Relaxed point defects in Ga2ZnGeN4 (Pmn21)

Each is one defect in a periodic cell, named by the atoms that it adds and removes. Nearby atoms may have rearranged, and its site needn't be the most stable one. Unless it was free, the lattice is the bulk crystal's, which may come from another functional.

N in place of one Ga atom (Ga15Ge8N33Zn8, charge -3, atomic moments summing to 0.7 μB), loosely relaxed in r2SCAN+rVV10:
64
Lattice="6.3802 5.4665 -5.1752 6.3802 -5.4665 -5.1752 -6.3802 5.4665 -5.1752" pbc="T T T"
N 6.384 4.599 -13.519
Ga 4.801 3.646 -12.958
Ga 7.972 3.644 -12.953
Zn 3.219 6.356 -12.96
N 1.952 3.641 -11.125
N 3.285 0.791 -10.961
N 6.405 1.03 -11.021
N 4.816 3.613 -11.022
N 8.048 3.628 -11.011
N 1.699 9.061 -10.98
N 9.59 0.865 -10.881
N 3.207 6.324 -10.924
Ga 4.739 1.784 -10.357
Ge 3.363 4.55 -10.375
Zn 0.042 10.079 -10.377
Ga 8.004 1.812 -10.339
Zn 6.42 4.539 -10.315
Ga 1.611 7.247 -10.331
N 1.079 3.315 -10.123
N 3.191 -1.046 -8.499
N 9.582 -1.008 -8.489
N 3.257 4.474 -8.519
N -1.482 1.825 -8.425
N 4.9 1.81 -8.404
N 7.903 1.801 -8.393
N -1.514 7.301 -8.398
N 1.504 7.266 -8.391
N 6.374 -0.872 -8.315
N 6.394 4.577 -8.321
N -0.113 4.682 -8.242
Ga 1.547 3.58 -8.139
Ga 7.982 -1.899 -7.835
Ga 4.778 -1.845 -7.772
Zn 3.247 0.841 -7.803
Ge 6.394 0.903 -7.761
N 1.571 1.747 -7.765
Ge -0.006 0.902 -7.726
Ga -1.623 3.632 -7.722
Ga 4.802 3.634 -7.742
Ga 7.961 3.627 -7.733
Zn 3.199 6.34 -7.727
Ge -0.026 6.421 -7.701
N 6.308 -4.559 -5.965
N 4.596 -1.846 -5.854
N 6.384 0.998 -5.886
N 1.681 3.739 -5.89
N -0.108 0.913 -5.84
N -1.673 3.602 -5.797
N 4.697 3.618 -5.813
N 3.251 0.803 -5.708
Ga 1.585 1.841 -5.493
Ga 4.891 -3.65 -5.208
Ge 3.148 -0.946 -5.155
Ga 4.773 1.817 -5.153
Ge 3.178 4.536 -5.199
Ge -3.182 4.565 -5.199
Zn 0.015 4.561 -5.214
Zn 6.085 -0.81 -5.081
Ga -1.604 1.815 -5.138
N 1.485 1.794 -3.388
N 3.16 -1.04 -3.29
N -1.528 1.81 -3.227
Ge 0.016 0.921 -2.584
Zn 3.12 0.92 -2.563

N in place of one Ga atom (Ga15Ge8N33Zn8, charge +3, atomic moments summing to 0.7 μB), loosely relaxed in r2SCAN+rVV10:
64
Lattice="6.3802 5.4665 -5.1752 6.3802 -5.4665 -5.1752 -6.3802 5.4665 -5.1752" pbc="T T T"
N 6.376 4.619 -13.512
Ga 4.774 3.647 -12.937
Ga 7.963 3.651 -12.918
N 6.413 0.978 -11.059
N 3.42 0.73 -11.014
N 4.686 3.634 -10.989
N 8.039 3.657 -10.981
N 1.685 9.107 -10.999
N 9.591 0.834 -10.909
N 1.549 3.309 -10.874
N 3.151 6.223 -10.888
Ga 4.848 1.827 -10.331
Ga 7.989 1.826 -10.345
Ge 3.21 4.465 -10.275
Zn 6.382 4.597 -10.337
Ga 1.601 7.279 -10.328
Zn 0.056 10.021 -10.327
N 1.079 2.177 -10.246
N 1.273 2.007 -8.925
N 3.17 -0.983 -8.476
N 9.534 -1.022 -8.446
N -1.57 1.84 -8.4
N 7.901 1.841 -8.409
N 4.903 1.863 -8.401
N 3.207 4.455 -8.443
N -1.495 7.301 -8.407
N 1.528 7.3 -8.394
N 6.387 -0.848 -8.295
N -0.022 4.635 -8.332
N 6.396 4.682 -8.247
Ga 7.939 -1.867 -7.794
Ga 4.783 -1.814 -7.774
Zn 3.37 0.829 -7.751
Ge -0.084 0.913 -7.845
Ge 6.414 0.944 -7.761
Ga 1.583 3.737 -7.793
Ga 7.991 3.66 -7.763
Ge 0.013 6.423 -7.753
Zn 3.202 6.378 -7.761
Zn 9.529 0.876 -7.739
Ga -1.608 3.667 -7.74
Ga 4.816 3.678 -7.718
N 0.034 1.023 -5.984
N 6.394 1.007 -5.891
N 1.694 3.627 -5.874
N 4.672 -1.813 -5.835
N 3.203 0.87 -5.773
N -1.669 3.591 -5.803
N 4.738 3.694 -5.786
N 6.604 -4.16 -5.729
Ge 3.162 -0.912 -5.171
Ga -1.593 1.76 -5.184
Ga 1.614 1.821 -5.224
Ga 4.799 1.849 -5.166
Ge -3.179 4.471 -5.162
Zn 0.011 4.544 -5.175
Ge 3.186 4.524 -5.16
Ga 4.683 -3.586 -5.129
Zn 6.236 -0.81 -5.144
N 3.194 -0.984 -3.309
N 1.56 1.82 -3.283
N -1.476 1.822 -3.211
Zn 3.202 0.913 -2.604
Ge 0.073 1.005 -2.595

N in place of one Ge atom (Ga16Ge7N33Zn8, charge +1), loosely relaxed in r2SCAN+rVV10:
64
Lattice="6.3802 5.4665 -5.1752 6.3802 -5.4665 -5.1752 -6.3802 5.4665 -5.1752" pbc="T T T"
N 6.369 4.981 -13.414
Ga 4.777 3.763 -12.912
Ga 7.963 3.764 -12.914
Zn 3.208 6.339 -12.925
N 6.371 1.011 -11.047
N 1.658 3.586 -10.975
N 4.683 3.662 -10.985
N 8.059 3.661 -10.986
N 1.653 9.132 -10.98
N 3.162 0.854 -10.882
N 9.578 0.853 -10.886
N 3.15 6.294 -10.899
Zn 6.371 4.594 -10.421
Ga 1.532 1.762 -10.317
Ga 4.767 1.829 -10.343
Ga 7.975 1.828 -10.343
Ge 3.151 4.51 -10.335
Ga 1.578 7.304 -10.335
Zn -0.012 10.087 -10.325
N 3.203 -1.002 -8.48
N 9.537 -1.003 -8.481
N 3.125 4.405 -8.462
N 4.84 1.817 -8.394
N 7.9 1.817 -8.394
N 6.37 4.611 -8.377
N -1.5 7.382 -8.384
N 1.48 7.383 -8.386
N 6.371 -0.861 -8.3
N -1.256 1.67 -8.295
N 1.237 1.673 -8.295
N -0.01 4.661 -8.327
Ga 4.786 -1.86 -7.768
Ga 7.956 -1.86 -7.767
N -0.012 0.966 -7.779
Ga 4.777 3.65 -7.761
Ga 7.962 3.65 -7.761
Zn 3.168 6.375 -7.774
Zn 3.157 0.87 -7.746
Ge 6.371 0.927 -7.749
Ga -1.527 3.619 -7.74
Ga 1.507 3.618 -7.741
Ge -0.009 6.446 -7.742
N -0.01 1.013 -6.222
N 6.37 -4.476 -5.949
N 6.37 1.009 -5.878
N 4.704 -1.88 -5.8
N -1.684 3.637 -5.821
N 1.666 3.635 -5.822
N 4.707 3.664 -5.806
N 3.21 0.825 -5.722
Ga -1.612 1.791 -5.278
Ga 1.592 1.79 -5.277
Ge 3.21 -0.959 -5.159
Zn 6.371 -0.896 -5.187
Ga 4.782 1.837 -5.159
Ge -3.194 4.528 -5.174
Ge 3.175 4.528 -5.175
Zn -0.008 4.574 -5.155
Ga 4.827 -3.705 -5.144
N 3.234 -1.062 -3.286
N -1.51 1.788 -3.317
N 1.491 1.786 -3.315
Ge -0.01 0.915 -2.635
Zn 3.193 0.906 -2.595

N in place of one Ge atom (Ga16Ge7N33Zn8, charge -1), loosely relaxed in r2SCAN+rVV10:
64
Lattice="6.3802 5.4665 -5.1752 6.3802 -5.4665 -5.1752 -6.3802 5.4665 -5.1752" pbc="T T T"
N 6.371 4.24 -13.625
Ga 4.805 3.616 -12.957
Ga 7.936 3.616 -12.956
Zn 3.298 6.354 -12.937
N 6.372 1.032 -11.061
N 1.659 3.609 -10.971
N 4.68 3.644 -10.998
N 8.064 3.645 -10.997
N 1.694 9.094 -11.039
N 3.188 6.306 -10.916
N 3.126 0.871 -10.847
N 9.616 0.871 -10.847
Zn 6.371 4.672 -10.568
Ge 3.176 4.523 -10.352
Ga 4.761 1.827 -10.344
Ga 7.982 1.828 -10.344
Zn -0.007 4.581 -10.343
Ga 1.599 7.291 -10.331
Zn -0.01 9.994 -10.319
Ga 1.504 1.791 -10.247
N 3.178 -1.013 -8.459
N 9.561 -1.015 -8.46
N 3.174 4.422 -8.483
N 4.834 1.791 -8.398
N 7.907 1.791 -8.398
N 6.371 4.623 -8.418
N -1.594 7.204 -8.394
N 1.576 7.203 -8.393
N 6.369 -0.861 -8.287
N 1.239 1.868 -8.253
N -0.01 4.677 -8.318
N -1.257 1.867 -8.249
Ga 4.772 -1.842 -7.753
Ga 7.966 -1.842 -7.754
Zn 3.058 0.889 -7.761
Ga 4.787 3.634 -7.795
Ga 7.955 3.634 -7.794
Ge -0.01 6.449 -7.768
Ge 6.37 0.925 -7.746
N -0.013 1.245 -7.718
Ga -1.565 3.713 -7.726
Ga 1.544 3.713 -7.726
Zn 3.232 6.331 -7.736
N -0.011 1.176 -6.197
N 6.37 -4.5 -5.911
N 6.371 1.016 -5.878
N 4.667 3.628 -5.864
N 4.704 -1.857 -5.794
N -1.695 3.706 -5.795
N 1.674 3.707 -5.796
N 3.173 0.841 -5.74
Ga -1.598 1.852 -5.255
Ga 1.577 1.853 -5.256
Ge 3.188 -0.942 -5.176
Ga 4.764 1.825 -5.157
Ge -3.229 4.542 -5.151
Ge 3.209 4.542 -5.151
Ga 4.856 -3.676 -5.069
Zn -0.011 4.602 -5.145
N 3.187 -1.043 -3.307
N -1.502 1.809 -3.289
N 1.481 1.809 -3.289
Ge -0.01 0.916 -2.609
Zn 3.13 0.867 -2.562

N in place of one Ge atom (Ga16Ge7N33Zn8, charge -3), loosely relaxed in r2SCAN+rVV10:
64
Lattice="6.3802 5.4665 -5.1752 6.3802 -5.4665 -5.1752 -6.3802 5.4665 -5.1752" pbc="T T T"
N 6.218 4.814 -13.574
Ga 4.758 3.731 -12.96
Ga 7.879 3.869 -12.987
Zn 3.223 6.35 -12.947
N 5.596 5.981 -12.836
N 6.389 1.01 -11.053
N 4.681 3.619 -11.012
N 1.692 3.687 -10.998
N 8.074 3.656 -11.035
N 1.698 9.12 -10.978
N 3.229 0.811 -10.935
N 9.564 0.845 -10.925
N 3.165 6.338 -10.907
Ga 1.589 1.806 -10.351
Ga 7.998 1.835 -10.364
Zn 6.368 4.51 -10.373
Ga 4.767 1.809 -10.342
Zn 0.016 4.573 -10.342
Ge 3.201 4.555 -10.343
Ga 1.594 7.31 -10.325
N 3.213 -0.974 -8.494
N 9.523 -0.994 -8.516
N -1.432 1.61 -8.476
N 1.63 1.892 -8.497
N 3.231 4.552 -8.475
N 4.889 1.824 -8.407
N 7.906 1.809 -8.419
N -1.504 7.31 -8.407
N 1.452 7.42 -8.394
N 6.377 -0.847 -8.319
N 6.412 4.521 -8.266
N 0.037 4.653 -8.32
Zn 3.13 0.944 -7.793
Ge 6.39 0.941 -7.771
Ga -1.468 3.478 -7.818
Ga 1.625 3.596 -7.825
Ga 4.794 3.658 -7.76
Zn -3.128 6.308 -7.758
Ge 0 6.431 -7.753
Zn 3.139 6.443 -7.761
Ga 4.772 -1.799 -7.727
Ga 7.985 -1.815 -7.741
Ga 8 3.627 -7.742
N 6.432 -4.428 -6.096
N 6.39 1.02 -5.896
N -1.647 3.6 -5.867
N 1.681 3.636 -5.861
N 4.718 -1.834 -5.784
N 4.689 3.645 -5.822
N 3.232 0.829 -5.737
Ga 4.876 -3.725 -5.239
Ge 3.204 -0.948 -5.166
Ga -1.594 1.793 -5.16
Ga 1.65 1.825 -5.164
Ga 4.793 1.83 -5.167
Ge -3.145 4.517 -5.188
Zn 0.011 4.544 -5.191
Ge 3.171 4.533 -5.195
Zn 6.384 4.695 -5.241
N 0.037 0.945 -5.018
N 3.259 -1.099 -3.3
N -1.608 1.896 -3.178
N 1.681 1.871 -3.179
Ge 0.034 0.957 -2.928

N in place of one Ge atom (Ga16Ge7N33Zn8, charge -5), loosely relaxed in r2SCAN+rVV10:
64
Lattice="6.3802 5.4665 -5.1752 6.3802 -5.4665 -5.1752 -6.3802 5.4665 -5.1752" pbc="T T T"
N 6.42 4.084 -13.83
Ga 7.96 3.628 -13.001
Ga 5.016 4.598 -12.804
N 6.382 1.001 -11.072
N 8.101 3.604 -11.043
N 1.684 3.663 -10.981
N 4.696 3.714 -11.008
N 1.758 9.076 -11.026
N 3.203 0.808 -10.91
N 9.59 0.834 -10.917
N 3.07 6.309 -10.882
Ga 8.001 1.79 -10.389
Ga 4.761 1.856 -10.433
Ga 1.563 1.787 -10.336
Zn 6.431 4.423 -10.283
Zn 0.009 4.582 -10.348
Ge 3.172 4.554 -10.308
Ga 1.562 7.306 -10.283
N 3.225 -1.022 -8.483
N 9.579 -0.903 -8.486
N 4.831 1.796 -8.465
N 7.785 1.841 -8.465
N 1.59 1.862 -8.49
N 3.205 4.474 -8.451
N -1.738 1.882 -8.421
N -1.545 7.125 -8.402
N 1.567 7.189 -8.365
N 6.398 -0.849 -8.307
N 0.029 4.601 -8.324
N 6.365 4.505 -8.211
Ga 4.8 -1.854 -7.76
Zn 3.084 0.897 -7.808
Ge 6.318 0.939 -7.778
Ga 1.583 3.554 -7.796
Ga 4.753 3.598 -7.756
Ga 7.975 3.627 -7.756
Ga -1.591 3.675 -7.819
Ge -0.017 6.406 -7.785
Zn 3.251 6.353 -7.763
Ga 8.057 -1.773 -7.722
Zn 9.389 0.966 -7.738
Zn -3.174 6.356 -7.732
N -1.047 1.064 -7.357
N 6.397 -4.436 -6.07
N 6.361 1.031 -5.907
N -1.637 3.643 -5.873
N 4.712 -1.828 -5.806
N 3.236 0.843 -5.769
N 1.679 3.638 -5.825
N 4.652 3.615 -5.844
Ga -1.491 1.687 -5.523
Zn 6.405 4.651 -5.288
Ga 4.868 -3.701 -5.164
Ge 3.196 -0.926 -5.198
Ge -3.138 4.499 -5.175
Zn 0.006 4.549 -5.179
Ge 3.194 4.528 -5.164
Ga 1.679 1.819 -5.138
Ga 4.798 1.852 -5.079
N 0.119 0.861 -4.974
N 3.143 -1.005 -3.338
N -1.595 1.877 -3.276
N 1.653 1.924 -3.158
Ge 0.011 0.964 -2.96

N in place of one Ge atom (Ga16Ge7N33Zn8, charge -2, atomic moments summing to 0.7 μB), loosely relaxed in r2SCAN+rVV10:
64
Lattice="6.3802 5.4665 -5.1752 6.3802 -5.4665 -5.1752 -6.3802 5.4665 -5.1752" pbc="T T T"
N 6.199 4.861 -13.57
Ga 4.741 3.674 -12.961
Ga 7.871 3.832 -12.973
Zn 3.205 6.356 -12.948
N 6.384 1.005 -11.057
N 4.68 3.628 -11.019
N 1.686 3.688 -10.998
N 8.064 3.652 -11.034
N 1.689 9.117 -10.97
N 3.229 0.815 -10.937
N 9.564 0.846 -10.905
N 3.182 6.332 -10.918
Ga 1.595 1.812 -10.366
Ga 7.988 1.831 -10.366
Ga 4.768 1.81 -10.342
Zn 6.368 4.5 -10.348
Zn 0.012 4.573 -10.346
Ge 3.193 4.55 -10.339
Ga 1.598 7.302 -10.332
N 3.174 -0.978 -8.488
N 9.535 -0.985 -8.493
N -1.383 1.57 -8.47
N 1.633 1.892 -8.506
N 3.219 4.55 -8.471
N 4.891 1.827 -8.408
N 7.916 1.812 -8.417
N -1.495 7.308 -8.419
N 1.447 7.399 -8.396
N 6.365 -0.845 -8.319
N 6.403 4.524 -8.263
N 0.016 4.627 -8.318
N -0.442 0.7 -7.789
Zn 3.133 0.942 -7.79
Ge 6.391 0.941 -7.772
Ga -1.494 3.487 -7.795
Ga 1.621 3.594 -7.816
Ga 4.785 3.658 -7.756
Zn -3.138 6.309 -7.761
Ge -0.007 6.409 -7.754
Ga 4.756 -1.79 -7.722
Ga 7.973 -1.813 -7.74
Ga 7.989 3.632 -7.737
Zn 3.139 6.435 -7.747
N 6.437 -4.433 -6.092
N 6.392 1.017 -5.898
N -1.661 3.601 -5.854
N 1.678 3.638 -5.851
N 4.712 -1.836 -5.778
N 4.683 3.643 -5.813
N 3.221 0.825 -5.737
Ga 4.874 -3.728 -5.272
Zn 6.373 4.68 -5.269
Ge 3.196 -0.951 -5.167
Ga 1.638 1.821 -5.164
Ga 4.788 1.82 -5.184
Ge -3.16 4.523 -5.185
Zn 0.004 4.545 -5.186
Ge 3.168 4.531 -5.184
Ga -1.607 1.81 -5.122
N 0.018 0.943 -5.032
N 3.253 -1.108 -3.298
N -1.613 1.898 -3.157
N 1.673 1.872 -3.182
Ge 0.03 0.957 -2.924

N in place of one Ge atom (Ga16Ge7N33Zn8, charge -4, atomic moments summing to 0.7 μB), loosely relaxed in r2SCAN+rVV10:
64
Lattice="6.3802 5.4665 -5.1752 6.3802 -5.4665 -5.1752 -6.3802 5.4665 -5.1752" pbc="T T T"
N 6.401 4.478 -13.597
Ga 4.851 3.733 -12.97
Ga 7.941 3.723 -12.974
N 4.836 6.731 -12.718
N 6.4 1.026 -11.038
N 1.664 3.629 -10.973
N 4.661 3.612 -11.007
N 8.114 3.606 -11.013
N 1.734 9.081 -10.998
N 3.196 0.82 -10.903
N 9.595 0.816 -10.89
N 3.08 6.246 -10.825
Zn 6.389 4.449 -10.407
Ga 1.528 1.761 -10.306
Ga 4.759 1.802 -10.343
Ga 8.03 1.804 -10.345
Ge 3.169 4.493 -10.291
Zn 0.014 4.577 -10.348
Ga 1.597 7.296 -10.283
Zn 0.013 10.116 -10.347
N -1.324 2.143 -8.57
N 9.538 -1.104 -8.509
N 3.216 -0.987 -8.481
N 1.62 1.876 -8.457
N 4.89 1.795 -8.41
N 7.912 1.795 -8.404
N 3.229 4.475 -8.431
N -1.507 7.273 -8.381
N 1.562 7.303 -8.36
N 6.398 -0.845 -8.307
N 6.393 4.486 -8.295
N 0.076 4.728 -8.33
Ga 4.784 -1.835 -7.779
Zn 3.12 0.919 -7.784
Ge 6.383 0.935 -7.752
Ga 1.586 3.581 -7.803
Ga -1.533 3.828 -7.797
Zn 3.237 6.377 -7.773
Ga 7.969 -1.859 -7.717
Zn 9.399 0.693 -7.674
Ga 4.797 3.615 -7.743
Ga 7.998 3.631 -7.743
Zn -3.176 6.388 -7.722
Ge 0.041 6.473 -7.74
N 6.397 -4.477 -6.099
N 6.385 1.029 -5.883
N -1.638 3.7 -5.869
N 4.72 -1.797 -5.834
N 1.67 3.635 -5.844
N 4.687 3.614 -5.819
N 3.235 0.84 -5.743
Ga -1.546 1.735 -5.562
Ga 4.874 -3.68 -5.257
Ge 3.204 -0.934 -5.181
Ga 1.642 1.808 -5.178
Ge -3.156 4.517 -5.166
Ge 3.185 4.499 -5.183
Zn 0.022 4.56 -5.165
N 0.052 0.885 -5.098
Ga 4.793 1.82 -5.136
N 3.172 -0.963 -3.312
N -1.595 1.886 -3.287
N 1.624 1.86 -3.202
Ge -0.008 0.928 -2.995

Zn in place of one N atom (Ga16Ge8N31Zn9, charge +1), loosely relaxed in r2SCAN+rVV10:
64
Lattice="6.3802 5.4665 -5.1752 6.3802 -5.4665 -5.1752 -6.3802 5.4665 -5.1752" pbc="T T T"
N 6.38 4.607 -13.485
Ga 4.763 3.738 -12.906
Ga 7.998 3.74 -12.905
N 6.38 1.039 -11.084
N 1.681 3.617 -10.99
N 4.678 3.685 -10.968
N 8.082 3.686 -10.968
N 1.69 9.143 -11.001
N 3.201 0.857 -10.914
N 9.559 0.857 -10.913
N 3.16 6.311 -10.872
Ga 4.775 1.847 -10.379
Ga 7.985 1.847 -10.378
Ga 1.604 1.783 -10.329
Ge 3.163 4.537 -10.311
Zn 6.38 4.572 -10.339
Ga 1.604 7.339 -10.322
Zn 0 10.033 -10.334
Zn -0.001 4.532 -8.769
N 3.221 -0.978 -8.478
N 9.538 -0.98 -8.478
N -1.573 1.648 -8.396
N 1.57 1.651 -8.396
N 4.847 1.871 -8.439
N 7.911 1.871 -8.439
N 3.122 4.448 -8.438
N -1.568 7.439 -8.396
N 1.57 7.442 -8.396
N 6.38 4.626 -8.315
N 6.38 -0.826 -8.241
Ga 4.747 -1.869 -7.816
Ga 8.012 -1.87 -7.816
Ge 6.379 1.039 -7.836
Ga 4.783 3.678 -7.752
Ga 7.977 3.677 -7.753
Zn -3.139 6.371 -7.752
Zn 3.139 6.371 -7.752
Ge 0.003 6.586 -7.829
Ge -0.001 0.89 -7.744
Zn 3.272 0.859 -7.721
Zn 9.486 0.858 -7.72
Ga -1.694 3.391 -7.646
Ga 1.696 3.393 -7.646
N 6.38 -4.461 -5.865
Zn 6.38 -0.84 -5.922
N -0.001 1.008 -5.88
N 6.38 1.122 -5.949
N 4.699 -1.85 -5.815
N 1.684 3.615 -5.751
N 4.689 3.677 -5.825
N 3.22 0.845 -5.697
N -1.686 3.615 -5.749
Ga 4.776 -3.684 -5.153
Ge -3.193 4.558 -5.163
Zn -0.001 4.598 -5.207
Ge 3.192 4.558 -5.162
Ge 3.217 -0.929 -5.136
Ga -1.602 1.771 -5.135
Ga 1.601 1.771 -5.135
Ga 4.776 1.872 -5.147
N 3.257 -1.019 -3.263
N -1.514 1.779 -3.209
N 1.513 1.779 -3.21
Ge 0 0.922 -2.549

Zn in place of one N atom (Ga16Ge8N31Zn9, charge +3), loosely relaxed in r2SCAN+rVV10:
64
Lattice="6.3802 5.4665 -5.1752 6.3802 -5.4665 -5.1752 -6.3802 5.4665 -5.1752" pbc="T T T"
N 6.403 4.644 -13.484
Ga 7.959 3.633 -12.905
Ga 4.789 3.692 -12.916
Zn 3.2 6.385 -12.936
Ga 1.533 1.85 -11.28
N 1.648 3.709 -11.05
N 6.366 1.005 -11.047
N 8.047 3.633 -10.975
N 4.68 3.656 -10.988
N 1.658 9.12 -10.973
N 9.556 0.85 -10.915
N 3.168 6.316 -10.915
N 3.109 0.916 -10.709
Ge 3.176 4.548 -10.368
Zn 6.375 4.561 -10.377
Ga 7.97 1.809 -10.337
Ga 4.814 1.854 -10.346
Ga 1.585 7.287 -10.338
Zn -0.007 10.04 -10.335
Zn 2.197 1.729 -8.94
N 9.588 -0.977 -8.485
N 3.144 4.392 -8.488
N 3.181 -1.024 -8.442
N -1.469 1.835 -8.403
N 4.829 1.809 -8.387
N 7.887 1.823 -8.396
N 6.345 4.558 -8.36
N -1.503 7.325 -8.362
N 1.491 7.291 -8.402
N 6.32 -0.822 -8.32
N -0.032 4.635 -8.306
Ga 7.948 -1.671 -7.86
Zn 3.14 6.368 -7.759
Ga 4.792 -1.879 -7.742
Ge 0.02 0.948 -7.735
Ge 6.395 0.947 -7.735
Ga -1.605 3.647 -7.734
Ga 4.766 3.631 -7.734
Ga 7.943 3.638 -7.731
Ge -0.005 6.426 -7.734
Ga 1.538 3.815 -7.636
Zn 3.581 0.604 -7.439
N 6.286 -4.513 -5.977
N 0.01 1.032 -5.867
N 6.364 1.009 -5.873
N 4.687 -1.828 -5.802
N 4.693 3.645 -5.81
N -1.713 3.677 -5.806
N 1.664 3.645 -5.746
N 3.197 0.834 -5.578
Ga 4.766 -3.653 -5.17
Zn 6.351 -0.892 -5.16
Ga -1.637 1.837 -5.217
Zn -0.05 4.589 -5.157
Ge 3.21 4.553 -5.168
Ge 3.167 -0.989 -5.112
Ga 1.596 1.82 -5.12
Ga 4.813 1.855 -5.118
Ge -3.227 4.52 -5.139
N 3.168 -1.028 -3.25
N -1.59 1.807 -3.286
N 1.46 1.826 -3.099
Ge -0.15 0.849 -2.681
Zn 3.256 0.863 -2.702

Zn in place of one N atom (Ga16Ge8N31Zn9, charge +5), loosely relaxed in r2SCAN+rVV10:
64
Lattice="6.3802 5.4665 -5.1752 6.3802 -5.4665 -5.1752 -6.3802 5.4665 -5.1752" pbc="T T T"
N 6.366 4.558 -13.492
Ga 4.739 3.576 -12.897
Ga 7.985 3.622 -12.91
N 6.392 0.984 -11.083
Ga 1.774 1.696 -11.148
N 3.326 0.771 -10.967
N 4.668 3.627 -10.977
N 8.052 3.63 -10.991
N 1.681 9.134 -10.984
N 9.521 0.804 -10.908
N 1.61 3.607 -10.907
N 3.185 6.287 -10.903
Ga 7.961 1.815 -10.356
Ga 4.817 1.813 -10.345
Ge 3.182 4.514 -10.319
Zn 6.377 4.476 -10.291
Ga 1.612 7.323 -10.347
Zn 0.009 10.031 -10.349
Zn 0.34 2.815 -9.446
N 3.161 -0.982 -8.462
N -1.223 1.916 -8.488
N 3.186 4.435 -8.454
N 9.566 -0.995 -8.416
N 7.914 1.846 -8.427
N 4.865 1.852 -8.419
N -1.489 7.282 -8.441
N 1.528 7.286 -8.418
N 6.34 -0.805 -8.289
N 0.009 4.599 -8.332
N 6.369 4.594 -8.302
Ga 4.774 -1.818 -7.76
Ga 7.908 -1.749 -7.812
Ge 6.396 0.995 -7.793
Zn 3.181 6.392 -7.764
Ge 0.013 6.452 -7.767
Zn 3.436 0.771 -7.661
Zn 9.461 0.868 -7.718
Ga 4.79 3.646 -7.721
Ga -1.625 3.689 -7.664
Ga 7.97 3.654 -7.739
Ge -0.251 0.686 -7.546
Ga 1.651 4.045 -7.502
N 6.379 -4.462 -5.896
N 6.385 1.14 -5.938
N 4.707 -1.844 -5.803
N -0.003 0.97 -5.789
N -1.681 3.608 -5.771
N 4.691 3.678 -5.795
N 3.188 0.836 -5.709
N 1.665 3.629 -5.697
Zn 6.25 -0.646 -5.351
Ga 4.685 -3.715 -5.289
Ge 3.17 -0.971 -5.163
Ga 4.779 1.874 -5.186
Ge -3.193 4.504 -5.152
Ga -1.642 1.813 -5.126
Ga 1.623 1.788 -5.112
Ge 3.211 4.527 -5.101
Zn -0.052 4.59 -5.131
N 3.199 -1.063 -3.308
N -1.542 1.83 -3.212
N 1.516 1.811 -3.103
Zn 3.315 0.8 -2.702
Ge -0.074 0.889 -2.628

Zn in place of one N atom (Ga16Ge8N31Zn9, charge -1), loosely relaxed in r2SCAN+rVV10:
64
Lattice="6.3802 5.4665 -5.1752 6.3802 -5.4665 -5.1752 -6.3802 5.4665 -5.1752" pbc="T T T"
N 6.24 4.448 -13.485
Ga 7.918 3.675 -12.953
Ga 4.695 3.557 -12.893
Zn 3.196 6.37 -12.927
N 6.38 1.046 -11.067
N 1.668 3.695 -11.118
N 4.645 3.615 -10.963
N 8.058 3.644 -11.011
N 1.664 9.117 -10.981
N 9.594 0.881 -10.887
N 3.14 6.326 -10.919
Ga 1.656 1.789 -10.6
Ga 4.744 1.796 -10.359
Ga 7.988 1.823 -10.354
Ge 3.145 4.543 -10.346
Zn 6.348 4.498 -10.328
Zn 0.033 4.555 -10.337
Ga 1.58 7.296 -10.333
Zn -0.014 10.076 -10.332
N 3.171 -0.99 -8.494
N 9.571 -0.989 -8.45
N 3.271 4.65 -8.482
N -1.514 1.795 -8.397
Zn 1.687 1.77 -8.413
N 4.922 1.844 -8.42
N 7.913 1.831 -8.413
N -1.544 7.245 -8.428
N 1.493 7.31 -8.401
N 6.334 -0.808 -8.325
N 0.029 4.645 -8.303
N 6.391 4.588 -8.322
Ga 7.941 -1.801 -7.859
Ge 6.43 0.954 -7.751
Ga -1.543 3.619 -7.757
Ga 4.765 3.68 -7.772
Ge -0.019 6.421 -7.757
Ga 4.794 -1.819 -7.747
Ge -0.07 0.754 -7.669
Ga 7.974 3.647 -7.744
Zn 3.191 6.47 -7.728
Zn 3.56 0.728 -7.595
Ga 1.712 3.83 -7.623
N 6.352 -4.483 -6.007
N 6.367 1.02 -5.887
N -3.095 6.246 -5.923
N 4.71 -1.813 -5.812
N -0.119 0.921 -5.767
N -1.688 3.627 -5.82
N 4.674 3.652 -5.833
N 3.189 0.832 -5.683
N 1.652 3.767 -5.673
Ga 1.527 1.847 -5.306
Ga 4.838 -3.65 -5.164
Ge 3.183 -0.969 -5.155
Ga -1.666 1.815 -5.158
Ga 4.781 1.85 -5.163
Ge -3.193 4.547 -5.212
Zn -0.063 4.62 -5.168
Ge 3.212 4.578 -5.124
N 3.205 -1.073 -3.307
N 1.484 1.827 -3.312
N -1.532 1.878 -3.243
Ge -0.031 0.928 -2.678
Zn 3.155 0.851 -2.725
